Relaxed surfaces of AlMn4Fe3 (R-3m)

Miller indices refer to the conventional cell with roughly a = 8.3 Å, c = 5.1 Å. A slab's termination, or an adsorbate's site, needn't be the most stable one. Unless it was free, the lattice is the bulk crystal's, which may come from another functional.

A (32-51) slab (7 Al, 21 Fe and 28 Mn atoms, net moment 97.6 μB), relaxed in r2SCAN with the first 20 atoms held:
56
Lattice="5.0744 0 0 1.8196 12.8035 0 0 0 25.2384" pbc="T T F"
Fe 0.91 5.066 11.054
Mn 3.447 5.066 11.054
Mn 1.82 11.468 11.054
Mn 4.357 11.468 11.054
Fe 0.871 0.958 11.836
Al 3.409 0.958 11.836
Mn 1.781 7.36 11.836
Fe 4.318 7.36 11.836
Mn 1.743 3.251 12.619
Mn 4.28 3.251 12.619
Fe 2.653 9.653 12.619
Mn 5.19 9.653 12.619
Fe 2.614 5.545 13.402
Al 5.151 5.545 13.402
Mn 3.524 11.947 13.402
Fe 6.061 11.947 13.402
Fe 2.576 1.437 14.185
Mn 5.113 1.437 14.185
Mn 3.485 7.839 14.185
Mn 6.023 7.839 14.185
Fe 4.006 12.422 7.122
Al 6.556 12.598 7.136
Mn 3.19 2.008 7.778
Mn 0.643 2.15 7.864
Mn 1.556 8.808 7.885
Fe 4.053 8.984 7.899
Al 1.491 4.514 8.648
Fe 2.767 10.928 8.601
Fe 4.023 4.332 8.737
Mn 5.294 11 8.773
Mn 2.543 6.832 9.337
Mn 5.047 6.779 9.382
Mn 1.691 0.463 9.496
Fe 4.234 0.484 9.531
Fe 2.626 2.8 10.157
Mn 5.138 2.734 10.286
Fe 5.849 9.033 10.293
Al 3.328 9.155 10.317
Fe 0.874 3.699 14.935
Mn 3.389 3.692 14.993
Al 1.964 10.051 15.015
Fe 4.499 10.2 15.052
Mn 1.624 5.948 15.635
Mn 5.28 12.576 15.659
Fe 4.17 6.076 15.8
Mn 2.76 12.431 15.765
Fe 4.237 1.936 16.64
Al 1.728 1.995 16.597
Fe 2.774 7.974 16.626
Mn 5.291 8.324 16.635
Fe 5.912 10.817 17.183
Mn 5.333 4.219 17.263
Mn 2.823 4.411 17.321
Mn 3.43 10.467 17.427
Fe 2.833 0.035 17.991
Mn 0.261 0.185 18.12

A (41-50) slab (7 Al, 21 Fe and 28 Mn atoms, net moment 98.2 μB), relaxed in r2SCAN with the first 20 atoms held:
56
Lattice="5.1507 0 0 -1.7169 12.6337 0 0 0 25.2211" pbc="T T F"
Mn 0 2.707 11.048
Fe 2.575 2.707 11.048
Mn -0.858 9.024 11.048
Al 1.717 9.024 11.048
Mn 1.717 4.963 11.829
Fe 4.292 4.963 11.829
Fe 0.858 11.28 11.829
Mn 3.434 11.28 11.829
Al 1.717 0.902 12.611
Mn 4.292 0.902 12.611
Fe 0.858 7.219 12.611
Mn 3.434 7.219 12.611
Fe 0.858 3.158 13.392
Mn 3.434 3.158 13.392
Mn 0 9.475 13.392
Fe 2.575 9.475 13.392
Al 0 5.414 14.174
Mn 2.575 5.414 14.174
Fe -0.858 11.731 14.174
Mn 1.717 11.731 14.174
Mn 0.4 3.845 6.945
Fe 2.997 4.001 7.215
Fe -0.801 5.988 7.756
Mn 1.828 6.312 7.88
Mn 0.997 12.541 7.869
Al 0.112 0.043 8.057
Fe 4.222 2.34 8.55
Mn 3.55 8.47 8.583
Fe 1.03 8.799 8.58
Mn 1.69 2.189 8.705
Mn 0.89 4.481 9.446
Fe 2.428 10.738 9.368
Mn -0.129 10.862 9.499
Al 3.456 4.499 9.606
Mn 0.046 6.792 10.165
Fe 0.92 0.458 10.33
Mn 3.477 0.468 10.269
Fe 2.617 6.767 10.285
Mn 0.047 1.361 14.947
Mn 1.625 7.69 14.909
Fe -0.962 7.752 14.92
Fe 2.628 1.291 15.055
Mn 1.694 3.602 15.703
Fe 4.289 3.57 15.701
Mn 0.808 9.938 15.809
Al 3.365 10.002 15.854
Mn 3.515 5.847 16.406
Fe 2.333 12.394 16.465
Fe 0.95 5.899 16.602
Mn -0.221 12.226 16.589
Fe 2.313 7.909 17.202
Mn 0.665 1.961 17.379
Al 3.234 2.021 17.45
Mn -0.258 8.035 17.35
Fe 2.23 4.351 17.999
Mn -0.338 4.272 18.139

A (24-61) slab (8 Al, 24 Fe and 32 Mn atoms, net moment 111.4 μB), relaxed in r2SCAN with the first 28 atoms held:
64
Lattice="5.8815 0 0 -0.1991 13.2092 0 0 0 24.7533" pbc="T T F"
Mn 1.437 3.28 10.413
Fe 4.378 3.28 10.413
Fe 1.338 9.885 10.413
Fe 4.278 9.885 10.413
Mn 0 1.295 11.067
Al 2.941 1.295 11.067
Mn -0.1 7.899 11.067
Mn 2.841 7.899 11.067
Fe 1.404 5.913 11.722
Fe 4.345 5.913 11.722
Fe 1.304 12.518 11.722
Mn 4.245 12.518 11.722
Mn -0.033 3.928 12.377
Mn 2.908 3.928 12.377
Al -0.133 10.532 12.377
Mn 2.808 10.532 12.377
Fe 1.47 1.942 13.031
Fe 4.411 1.942 13.031
Mn 1.371 8.547 13.031
Fe 4.312 8.547 13.031
Mn -0.066 6.561 13.686
Al 2.874 6.561 13.686
Mn -0.166 13.165 13.686
Mn 2.775 13.165 13.686
Fe 1.437 4.575 14.34
Mn 4.378 4.575 14.34
Fe 1.338 11.18 14.34
Fe 4.278 11.18 14.34
Mn 2.887 0.249 7.014
Al 0.022 0.251 7.143
Mn 1.311 11.382 7.733
Fe 1.439 4.842 7.828
Fe 4.224 11.511 7.854
Fe 4.361 4.762 7.967
Mn -0.03 2.66 8.37
Mn 2.904 2.685 8.414
Mn -0.141 9.339 8.423
Al 2.815 9.353 8.438
Fe 4.371 0.581 9.028
Fe 1.407 7.21 8.967
Mn 4.286 7.238 8.987
Fe 1.483 0.64 9.129
Al -0.023 5.307 9.843
Mn 2.838 5.278 9.823
Mn -0.14 11.846 9.79
Mn 2.739 11.843 9.8
Mn 2.878 2.567 14.899
Mn -0.128 9.306 14.88
Al 0.048 2.584 15.021
Mn 2.868 9.231 14.953
Mn 1.523 0.545 15.642
Fe 4.412 0.651 15.673
Fe 4.529 7.323 15.67
Fe 1.235 7.374 15.73
Mn 2.901 5.351 16.307
Mn -0.018 5.157 16.381
Al 2.866 11.749 16.354
Mn 5.655 11.769 16.37
Fe 1.365 9.672 16.783
Fe 4.203 3.024 16.868
Fe 1.692 3.186 17.028
Mn 4.314 9.489 17.032
Mn 0.019 1.243 17.621
Mn 2.947 0.985 17.706

A (32-51) slab (7 Al, 21 Fe and 28 Mn atoms, net moment 97.5 μB), relaxed in r2SCAN with the first 24 atoms held:
56
Lattice="5.0744 0 0 1.8196 12.8035 0 0 0 24.4557" pbc="T T F"
Fe 2.576 2.773 10.271
Mn 5.113 2.773 10.271
Al 3.485 9.174 10.271
Fe 6.023 9.174 10.271
Fe 0.91 5.066 11.054
Mn 3.447 5.066 11.054
Mn 1.82 11.468 11.054
Mn 4.357 11.468 11.054
Fe 0.871 0.958 11.836
Al 3.409 0.958 11.836
Mn 1.781 7.36 11.836
Fe 4.318 7.36 11.836
Mn 1.743 3.251 12.619
Mn 4.28 3.251 12.619
Fe 2.653 9.653 12.619
Mn 5.19 9.653 12.619
Fe 2.614 5.545 13.402
Al 5.151 5.545 13.402
Mn 3.524 11.947 13.402
Fe 6.061 11.947 13.402
Fe 2.576 1.437 14.185
Mn 5.113 1.437 14.185
Mn 3.485 7.839 14.185
Mn 6.023 7.839 14.185
Mn 3.224 6.314 7.146
Fe 3.998 12.512 7.162
Al 6.55 12.639 7.167
Fe 5.717 6.458 7.277
Fe 4.394 8.601 7.848
Mn 0.671 2.19 7.875
Mn 3.221 2.153 7.874
Mn 1.853 8.748 7.861
Al 1.77 4.5 8.625
Fe 2.748 11.029 8.638
Fe 4.317 4.558 8.655
Mn 5.26 10.986 8.736
Mn 1.669 0.495 9.507
Fe 4.195 0.507 9.535
Mn 2.551 6.866 9.488
Mn 5.08 6.875 9.562
Mn 3.348 3.741 14.938
Fe 0.804 3.685 15.032
Al 2.105 10.057 14.964
Fe 4.645 10.239 15.066
Mn 1.687 5.975 15.622
Fe 4.215 6.079 15.796
Mn 5.221 12.648 15.809
Mn 2.686 12.5 15.901
Fe 4.517 2.2 16.502
Al 1.966 2.038 16.605
Fe 2.787 7.984 16.641
Mn 5.297 8.24 16.674
Fe 6.072 10.624 17.078
Mn 3.005 4.443 17.336
Mn 3.557 10.404 17.336
Mn 5.528 4.446 17.381

A (41-50) slab (7 Al, 21 Fe and 28 Mn atoms, net moment 97.8 μB), relaxed in r2SCAN with the first 20 atoms held:
56
Lattice="5.1507 0 0 -1.7169 12.6337 0 0 0 25.2211" pbc="T T F"
Mn 1.717 4.963 11.048
Fe 4.292 4.963 11.048
Fe 0.858 11.28 11.048
Mn 3.434 11.28 11.048
Al 1.717 0.902 11.829
Mn 4.292 0.902 11.829
Fe 0.858 7.219 11.829
Mn 3.434 7.219 11.829
Fe 0.858 3.158 12.611
Mn 3.434 3.158 12.611
Mn 0 9.475 12.611
Fe 2.575 9.475 12.611
Al 0 5.414 13.392
Mn 2.575 5.414 13.392
Fe -0.858 11.731 13.392
Mn 1.717 11.731 13.392
Mn 0 1.354 14.174
Fe 2.575 1.354 14.174
Fe -0.858 7.67 14.174
Mn 1.717 7.67 14.174
Mn 0.935 12.543 7.153
Al -1.676 12.552 7.336
Mn 3.697 8.496 7.744
Mn 1.578 2.167 7.928
Fe 1.172 8.564 7.966
Fe 4.139 2.292 8.056
Mn 0.836 4.58 8.645
Fe 2.435 10.608 8.622
Al 3.412 4.692 8.682
Mn -0.101 10.771 8.708
Fe 2.383 6.888 9.355
Mn 3.495 0.362 9.481
Mn -0.148 6.786 9.481
Fe 0.93 0.394 9.565
Fe 2.711 2.689 10.114
Mn 0.102 2.713 10.251
Mn -0.923 9.015 10.264
Al 1.652 9.038 10.367
Mn 1.678 3.599 14.922
Fe 4.256 3.561 14.909
Mn 0.799 9.921 14.985
Al 3.37 9.904 15.069
Mn 3.58 5.826 15.622
Mn -0.195 12.196 15.645
Fe 1.001 5.899 15.846
Fe 2.366 12.254 15.794
Mn 0.805 1.887 16.565
Al 3.362 1.972 16.618
Fe 2.453 7.783 16.648
Mn -0.106 8.107 16.605
Fe 2.324 4.348 17.213
Mn -0.232 4.175 17.291
Mn 1.774 10.266 17.355
Fe -0.771 10.535 17.467
Fe 0.669 12.518 17.797
Mn 4.93 0.093 18.137

A (21-31) slab (5 Al, 15 Fe and 20 Mn atoms, net moment 68.6 μB), relaxed in r2SCAN with the first 16 atoms held:
40
Lattice="5.0744 0 0 0.0769 8.3642 0 0 0 25.0637" pbc="T T F"
Mn 1.704 0.031 10.735
Fe 4.241 0.031 10.735
Al 1.743 4.213 10.735
Fe 4.28 4.213 10.735
Mn 0.038 2.138 11.933
Fe 2.576 2.138 11.933
Mn 0.077 6.32 11.933
Mn 2.614 6.32 11.933
Fe 0.871 0.062 13.131
Al 3.409 0.062 13.131
Fe 0.91 4.244 13.131
Mn 3.447 4.244 13.131
Mn 1.743 2.169 14.329
Mn 4.28 2.169 14.329
Mn 1.781 6.351 14.329
Fe 4.318 6.351 14.329
Mn 1.516 2.127 7.109
Mn 4.118 6.097 7.121
Fe 4.007 2.237 7.237
Mn 1.607 6.325 7.229
Al 0.107 8.358 8.243
Fe 2.597 0.101 8.265
Fe 2.726 4.121 8.271
Mn 0.179 4.211 8.443
Mn 3.459 6.351 9.486
Mn 0.852 2.085 9.554
Mn 3.38 2.104 9.594
Fe 0.904 6.322 9.578
Al 0.348 4.287 15.44
Mn 0.015 0.096 15.516
Fe 2.536 0.065 15.461
Fe 2.886 4.422 15.642
Mn 3.195 2.14 16.691
Fe 0.637 2.203 16.839
Mn 0.929 6.429 16.895
Mn 3.469 6.576 16.875
Fe 4.388 4.147 17.626
Al 1.896 0.28 17.903
Fe 4.461 0.404 17.983
Mn 1.859 4.126 17.998

A (24-61) slab (8 Al, 24 Fe and 32 Mn atoms, net moment 112.1 μB), relaxed in r2SCAN with the first 24 atoms held:
64
Lattice="5.8815 0 0 -0.1991 13.2092 0 0 0 24.0987" pbc="T T F"
Mn 1.437 3.28 10.413
Fe 4.378 3.28 10.413
Fe 1.338 9.885 10.413
Fe 4.278 9.885 10.413
Mn 0 1.295 11.067
Al 2.941 1.295 11.067
Mn -0.1 7.899 11.067
Mn 2.841 7.899 11.067
Fe 1.404 5.913 11.722
Fe 4.345 5.913 11.722
Fe 1.304 12.518 11.722
Mn 4.245 12.518 11.722
Mn -0.033 3.928 12.377
Mn 2.908 3.928 12.377
Al -0.133 10.532 12.377
Mn 2.808 10.532 12.377
Fe 1.47 1.942 13.031
Fe 4.411 1.942 13.031
Mn 1.371 8.547 13.031
Fe 4.312 8.547 13.031
Mn -0.066 6.561 13.686
Al 2.874 6.561 13.686
Mn -0.166 13.165 13.686
Mn 2.775 13.165 13.686
Mn 2.895 0.217 7.043
Mn 2.873 6.877 7.041
Al 0.026 0.24 7.14
Mn -0.084 6.638 7.12
Fe 4.144 4.689 7.677
Mn 1.288 11.367 7.749
Fe 1.6 4.838 7.842
Fe 4.244 11.465 7.881
Mn 5.82 2.655 8.391
Mn -0.084 9.252 8.421
Al 2.772 9.298 8.432
Mn 2.914 2.605 8.488
Fe 4.389 0.56 9.033
Fe 1.459 0.622 9.147
Fe 1.4 7.198 9.075
Mn 4.289 7.29 9.117
Al 5.773 5.26 9.718
Mn 2.927 5.279 9.835
Mn -0.139 11.819 9.802
Mn 2.74 11.822 9.786
Mn 4.379 4.551 14.344
Fe 1.447 4.478 14.443
Fe 1.359 11.222 14.358
Fe 4.273 11.274 14.411
Mn 3.01 2.47 14.922
Mn -0.106 9.281 14.911
Al 5.796 2.445 14.962
Mn 2.864 9.195 14.985
Fe 4.407 0.381 15.716
Fe 1.244 7.284 15.726
Fe 4.534 7.272 15.687
Mn 1.541 0.517 15.837
Mn 5.771 5.094 16.421
Mn 2.965 5.235 16.39
Al 2.796 11.538 16.466
Mn -0.137 11.552 16.474
Fe 1.524 3.13 16.685
Fe 4.278 2.96 16.945
Fe 1.367 9.455 16.927
Mn 4.313 9.338 17.138

A (41-50) slab (7 Al, 21 Fe and 28 Mn atoms, net moment 97.4 μB), relaxed in r2SCAN with the first 24 atoms held:
56
Lattice="5.1507 0 0 -1.7169 12.6337 0 0 0 24.4396" pbc="T T F"
Mn 0 4.061 10.266
Fe 2.575 4.061 10.266
Fe -0.858 10.378 10.266
Mn 1.717 10.378 10.266
Al 0 0 11.048
Mn 2.575 0 11.048
Fe -0.858 6.317 11.048
Mn 1.717 6.317 11.048
Mn 1.717 2.256 11.829
Fe 4.292 2.256 11.829
Fe 0.858 8.573 11.829
Mn 3.434 8.573 11.829
Mn 0.858 4.512 12.611
Al 3.434 4.512 12.611
Mn 0 10.829 12.611
Fe 2.575 10.829 12.611
Fe 0.858 0.451 13.392
Mn 3.434 0.451 13.392
Mn 0 6.768 13.392
Fe 2.575 6.768 13.392
Mn 0 2.707 14.174
Fe 2.575 2.707 14.174
Mn -0.858 9.024 14.174
Al 1.717 9.024 14.174
Mn 0.23 1.277 7.157
Fe -0.69 7.367 7.212
Mn 1.827 7.737 7.151
Fe 2.807 1.179 7.283
Mn 3.598 9.902 7.802
Fe 1.045 10.202 7.807
Al 1.783 3.586 7.901
Mn 4.356 3.629 7.851
Fe 0.646 5.893 8.599
Fe 2.446 12.144 8.576
Mn 3.23 5.807 8.689
Mn -0.119 12.196 8.793
Fe 0.905 1.842 9.523
Mn 3.483 1.84 9.501
Al 0.093 8.214 9.458
Mn 2.654 8.155 9.484
Mn 1.884 4.971 14.902
Mn 3.231 11.285 14.863
Fe 4.46 4.975 14.985
Fe 0.647 11.345 15.006
Fe 0.713 6.993 15.735
Mn 3.308 7.202 15.729
Mn 4.272 0.983 15.819
Al 1.686 1.073 15.82
Fe 0.632 3.457 16.462
Mn 3.236 3.312 16.567
Mn 0.151 9.34 16.598
Fe 2.747 9.565 16.658
Fe -0.99 11.595 16.993
Mn 1.546 11.732 17.343
Al -0.555 5.582 17.423
Mn 2.024 5.601 17.477
